Relaxed structures: C2/m CuAl(10-1) on I4/mmm La2BiO2(101)

3 cells of CuAl(10-1) on 4 of La2BiO2(101), with [101] along [13-1]; the film is strained by +4.3% and −4.1% in the plane and +0.5% along its normal. The learned potential PET-MAD placed the film on the substrate, for up to three pairs of terminations. DFT then relaxed up to 6 Å on each side of the interface, with the rest of the substrate held and the rest of the film rigid, and the same atoms of each slab alone.

The strained slab of C2/m CuAl(10-1) alone (60 Al and 60 Cu atoms), relaxed in r2SCAN+rVV10:
120
Lattice="-6.0867 7.3502 0 -10.1445 -7.3502 0 0 0 25.92" pbc="T T F"
Al -14.37 -0.614 6.503
Al -10.988 1.835 6.503
Al -7.607 4.286 6.503
Al -12.096 -1.718 6.882
Al -8.715 0.732 6.882
Al -5.334 3.182 6.882
Cu -10.644 -3.705 7.236
Cu -7.262 -1.255 7.236
Cu -3.881 1.195 7.236
Al -9.076 -5.649 7.499
Al -5.695 -3.199 7.499
Al -2.313 -0.749 7.499
Al -9.589 -1.64 7.919
Al -6.207 0.81 7.919
Al -2.825 3.261 7.919
Cu -8.143 -3.477 8.152
Cu -4.762 -1.026 8.152
Cu -1.38 1.423 8.152
Cu -12.716 1.968 8.286
Cu -9.334 4.418 8.286
Cu -5.953 6.869 8.286
Cu -11.118 0.097 8.437
Cu -7.737 2.547 8.437
Cu -4.355 4.997 8.437
Al -13.589 -0.179 9.136
Al -10.208 2.271 9.136
Al -6.826 4.721 9.136
Cu -11.969 -2.159 9.379
Cu -8.587 0.291 9.379
Cu -5.206 2.741 9.379
Al -10.302 -4.018 9.602
Al -6.92 -1.568 9.602
Al -3.539 0.882 9.602
Al -7.558 -4.235 10.357
Al -4.176 -1.785 10.357
Al -0.795 0.665 10.357
Cu -12.007 1.149 10.61
Cu -8.625 3.599 10.61
Cu -5.244 6.049 10.61
Al -10.332 -0.874 10.785
Al -6.95 1.576 10.785
Al -3.569 4.026 10.785
Cu -12.869 -1.093 11.551
Cu -9.488 1.357 11.551
Cu -6.106 3.807 11.551
Cu -11.317 -2.961 11.7
Cu -7.935 -0.511 11.7
Al -14.361 0.709 11.677
Cu -4.554 1.939 11.7
Al -10.979 3.159 11.677
Al -7.598 5.609 11.677
Cu -9.78 -4.862 11.839
Cu -6.398 -2.412 11.839
Cu -3.017 0.038 11.839
Al -8.901 -2.649 12.507
Al -5.519 -0.198 12.507
Al -2.138 2.252 12.507
Cu -7.24 -4.631 12.791
Cu -3.858 -2.181 12.791
Cu -0.477 0.27 12.791
Al -11.695 0.759 12.987
Al -8.314 3.209 12.987
Al -4.932 5.659 12.987
Al -12.287 -1.829 13.784
Al -8.905 0.621 13.784
Al -5.524 3.071 13.784
Cu -10.655 -3.791 13.982
Cu -7.274 -1.341 13.982
Cu -3.892 1.109 13.982
Al -8.997 -5.772 14.267
Al -5.615 -3.322 14.267
Al -2.234 -0.872 14.267
Cu -8.122 -3.55 14.877
Cu -4.741 -1.1 14.877
Cu -1.359 1.35 14.877
Cu -12.659 1.888 15.049
Cu -9.278 4.338 15.049
Cu -5.896 6.788 15.049
Al -9.634 -1.788 15.143
Al -6.252 0.663 15.143
Al -2.871 3.113 15.143
Cu -11.13 0.022 15.268
Cu -7.748 2.472 15.268
Cu -4.367 4.922 15.268
Al -13.682 -0.164 15.963
Al -10.301 2.286 15.963
Al -6.919 4.736 15.963
Cu -11.956 -2.238 16.105
Cu -8.575 0.212 16.105
Cu -5.193 2.662 16.105
Al -10.328 -4.221 16.393
Al -6.946 -1.771 16.393
Al -3.565 0.679 16.393
Al -7.569 -4.453 17.063
Al -4.187 -2.003 17.063
Al -0.806 0.447 17.063
Cu -12.034 1.088 17.538
Cu -8.653 3.538 17.538
Cu -5.271 5.988 17.538
Al -10.428 -0.866 17.754
Al -7.047 1.584 17.754
Al -3.665 4.034 17.754
Cu -12.874 -1.151 18.121
Cu -9.492 1.299 18.121
Cu -6.111 3.749 18.121
Cu -11.336 -3.062 18.373
Cu -7.954 -0.612 18.373
Cu -4.573 1.838 18.373
Cu -9.812 -4.971 18.639
Cu -6.43 -2.521 18.639
Cu -3.049 -0.071 18.639
Al -14.384 0.535 18.763
Al -11.003 2.985 18.763
Al -7.621 5.435 18.763
Al -8.898 -2.766 18.953
Al -5.516 -0.316 18.953
Al -2.135 2.134 18.953
Cu -7.331 -4.69 19.406
Cu -3.949 -2.24 19.406
Cu -0.568 0.21 19.406
